Relaxed point defects in GeS (R-3)

Each is one defect in a periodic cell, named by the atoms that it adds and removes. Nearby atoms may have rearranged, and its site needn't be the most stable one. Unless it was free, the lattice is the bulk crystal's, which may come from another functional.

One interstitial S atom (Ge60S61, charge -2), relaxed in r2SCAN+rVV10:
121
Lattice="8.5543 -4.9388 -11.3308 0 9.8776 -11.3308 8.5543 4.9388 11.3308" pbc="T T T"
Ge 7.743 2.626 -15.905
Ge 10.151 3.08 -15.903
Ge 6.15 4.486 -15.897
Ge 10.964 5.391 -15.912
Ge 6.957 6.799 -15.906
Ge 9.369 7.249 -15.901
S 7.272 1.285 -14.171
S 11.083 2.014 -14.159
S 4.76 4.219 -14.153
S 8.558 4.937 -14.164
S 12.359 5.656 -14.176
S 6.028 7.866 -14.168
S 9.841 8.585 -14.158
S 2.581 6.892 -13.032
S 13.231 9.135 -13.026
Ge 7.743 2.624 -12.429
Ge 10.152 3.081 -12.421
Ge 6.149 4.483 -12.414
Ge 10.966 5.391 -12.434
Ge 6.965 6.794 -12.43
Ge 9.373 7.251 -12.42
Ge 9.382 -2.589 -11.328
Ge 1.626 7.982 -11.33
Ge 14.655 9.411 -11.325
S 7.226 1.167 -10.755
S 12.487 5.674 -10.76
S 5.949 7.963 -10.757
S 11.173 1.92 -10.734
S 4.631 4.19 -10.729
S 9.877 8.712 -10.733
S 9.866 -1.229 -9.63
S 2.57 6.893 -9.63
S 13.237 9.149 -9.625
Ge 7.725 2.567 -9.1
Ge 10.191 3.039 -9.09
Ge 6.094 4.472 -9.086
Ge 11.028 5.405 -9.103
Ge 6.921 6.843 -9.099
Ge 9.388 7.306 -9.088
S 3.879 0.732 -8.508
S 14.534 2.983 -8.5
S 7.246 11.094 -8.507
Ge 6.92 -3.04 -7.907
Ge 9.388 -2.569 -7.9
Ge 16.278 7.509 -7.908
Ge 1.638 7.971 -7.901
Ge 14.639 9.409 -7.897
Ge 2.464 10.342 -7.911
S 7.246 1.228 -7.369
S 11.138 1.977 -7.352
S 12.428 5.666 -7.373
S 5.989 7.921 -7.369
S 9.841 8.656 -7.351
S 4.698 4.192 -7.349
S 5.938 -1.92 -6.263
S 15.789 6.105 -6.263
S 3.927 10.625 -6.268
S 9.887 -1.171 -6.243
S 2.611 6.85 -6.245
S 13.182 9.14 -6.238
Ge 7.73 2.588 -5.671
Ge 10.179 3.055 -5.662
Ge 6.11 4.481 -5.657
Ge 11.01 5.405 -5.674
Ge 6.933 6.832 -5.669
Ge 9.384 7.292 -5.658
S 13.231 -0.736 -5.091
S 3.876 0.736 -5.106
S 14.53 2.979 -5.101
S 1.307 3.718 -5.092
S 7.252 11.087 -5.108
S 11.128 11.83 -5.098
S 7.255 1.218 -3.97
S 11.129 1.953 -3.958
S 4.677 4.213 -3.954
S 12.434 5.68 -3.973
S 5.977 7.922 -3.967
S 9.871 8.665 -3.954
Ge 14.654 -0.466 -3.394
Ge 2.453 0.456 -3.404
Ge 15.487 1.887 -3.399
Ge 0.831 2.35 -3.396
Ge 7.724 12.458 -3.404
Ge 10.177 12.921 -3.399
Ge 7.727 2.589 -2.271
Ge 10.18 3.051 -2.268
Ge 6.103 4.482 -2.263
Ge 11.011 5.404 -2.274
Ge 6.935 6.833 -2.268
Ge 9.388 7.297 -2.263
S 3.879 0.724 -1.713
S 14.538 2.986 -1.709
S 1.302 3.721 -1.698
S 7.24 11.091 -1.713
S 7.249 1.221 -0.575
S 11.135 1.959 -0.566
S 4.679 4.203 -0.562
S 12.434 5.674 -0.577
S 5.983 7.924 -0.57
S 9.859 8.668 -0.559
Ge 2.447 0.456 -0.01
Ge 15.488 1.883 -0.005
Ge 7.728 12.464 -0.009
Ge 7.725 2.584 1.129
Ge 10.18 3.047 1.131
Ge 6.099 4.479 1.137
Ge 11.013 5.403 1.125
Ge 6.931 6.833 1.133
Ge 9.388 7.297 1.135
S 3.859 0.744 1.682
S 14.528 2.96 1.686
S 7.271 11.1 1.684
S 11.131 1.955 2.833
S 4.677 4.206 2.84
S 9.865 8.661 2.84
Ge 7.723 2.58 4.528
Ge 10.18 3.045 4.53
Ge 6.098 4.474 4.538
Ge 11.011 5.399 4.526
Ge 6.93 6.83 4.533
Ge 9.385 7.293 4.535
